Relaxed crystal structures

YbHg3 (P63/mmc), relaxed in r2SCAN:
{"group": "P6_3/mmc", "cell": {"a": 6.622, "c": 5.043}, "sites": [["Yb", "2c", "1/3", "2/3", 0.25], ["Hg", "6h", 0.8358, 0.6716, 0.25]]}

YbHg2 (P6/mmm), relaxed in r2SCAN:
{"group": "P6/mmm", "cell": {"a": 4.907, "c": 3.496}, "sites": [["Yb", "1a", 0, 0, 0], ["Hg", "2d", "1/3", "2/3", 0.5]]}

Yb2PbH2 (I4/mmm), relaxed in r2SCAN:
{"group": "I4/mmm", "cell": {"a": 3.717, "c": 13.134}, "sites": [["Pb", "2a", 0, 0, 0], ["H", "4d", 0, 0.5, 0.25], ["Yb", "4e", 0, 0, 0.3445]]}

Ca2YbIn2H2 (I4/mmm), relaxed in r2SCAN:
{"group": "I4/mmm", "cell": {"a": 3.875, "c": 20.024}, "sites": [["Yb", "2a", 0, 0, 0], ["In", "4e", 0, 0, 0.415], ["Ca", "4e", 0, 0, 0.1889], ["H", "4d", 0, 0.5, 0.25]]}

Sr2YbIn2H2 (I4/mmm), relaxed in r2SCAN:
{"group": "I4/mmm", "cell": {"a": 4.018, "c": 21.15}, "sites": [["Yb", "2a", 0, 0, 0], ["In", "4e", 0, 0, 0.4227], ["Sr", "4e", 0, 0, 0.1838], ["H", "4d", 0, 0.5, 0.25]]}

Ca2YbTl2H2 (I4/mmm), relaxed in r2SCAN:
{"group": "I4/mmm", "cell": {"a": 3.865, "c": 20.206}, "sites": [["Yb", "2a", 0, 0, 0], ["Tl", "4e", 0, 0, 0.4124], ["Ca", "4e", 0, 0, 0.189], ["H", "4d", 0, 0.5, 0.25]]}

Sr2YbTl2H2 (I4/mmm), relaxed in r2SCAN:
{"group": "I4/mmm", "cell": {"a": 4.016, "c": 21.195}, "sites": [["Yb", "2a", 0, 0, 0], ["Tl", "4e", 0, 0, 0.4202], ["Sr", "4e", 0, 0, 0.1838], ["H", "4d", 0, 0.5, 0.25]]}

Ba2YbTl2H2 (I4/mmm), relaxed in r2SCAN:
{"group": "I4/mmm", "cell": {"a": 4.125, "c": 22.652}, "sites": [["Yb", "2a", 0, 0, 0], ["Tl", "4e", 0, 0, 0.4268], ["Ba", "4e", 0, 0, 0.1792], ["H", "4d", 0, 0.5, 0.25]]}

Yb3Tl2H2 (I4/mmm), relaxed in r2SCAN:
{"group": "I4/mmm", "cell": {"a": 3.789, "c": 19.958}, "sites": [["Yb", "2a", 0, 0, 0], ["Tl", "4e", 0, 0, 0.4059], ["Yb", "4e", 0, 0, 0.1902], ["H", "4d", 0, 0.5, 0.25]]}

Yb3HgPbH2 (I4mm), relaxed in r2SCAN:
{"group": "I4mm", "cell": {"a": 3.769, "c": 19.944}, "sites": [["Yb", "2a", 0, 0, 0], ["Pb", "2a", 0, 0, 0.598], ["Yb", "2a", 0, 0, 0.1972], ["H", "4b", 0, 0.5, 0.2581], ["Hg", "2a", 0, 0, 0.4103], ["Yb", "2a", 0, 0, 0.8187]]}

SrYbPbH2 (I4mm), relaxed in r2SCAN:
{"group": "I4mm", "cell": {"a": 3.809, "c": 14.168}, "sites": [["Pb", "2a", 0, 0, 0], ["Yb", "2a", 0, 0, 0.6451], ["H", "4b", 0, 0.5, 0.2303], ["Sr", "2a", 0, 0, 0.3381]]}

Ca2YbGa2H2 (I4/mmm), relaxed in PBE:
{"group": "I4/mmm", "cell": {"a": 3.741, "c": 19.586}, "sites": [["Yb", "2a", 0, 0, 0], ["Ga", "4e", 0, 0, 0.4185], ["Ca", "4e", 0, 0, 0.1845], ["H", "4d", 0, 0.5, 0.25]]}

Ca2YbAl2H2 (I4/mmm), relaxed in PBE:
{"group": "I4/mmm", "cell": {"a": 3.795, "c": 19.545}, "sites": [["Yb", "2a", 0, 0, 0], ["Al", "4e", 0, 0, 0.421], ["Ca", "4e", 0, 0, 0.1857], ["H", "4d", 0, 0.5, 0.25]]}

CaYb2Ga2H2 (I4/mmm), relaxed in PBE:
{"group": "I4/mmm", "cell": {"a": 3.678, "c": 19.455}, "sites": [["Ca", "2a", 0, 0, 0], ["Ga", "4e", 0, 0, 0.4083], ["Yb", "4e", 0, 0, 0.1852], ["H", "4d", 0, 0.5, 0.25]]}

CaYb2Ga2H2 (I4/mmm), relaxed in r2SCAN:
{"group": "I4/mmm", "cell": {"a": 3.645, "c": 19.367}, "sites": [["Ca", "2a", 0, 0, 0], ["Ga", "4e", 0, 0, 0.4078], ["Yb", "4e", 0, 0, 0.185], ["H", "4d", 0, 0.5, 0.25]]}
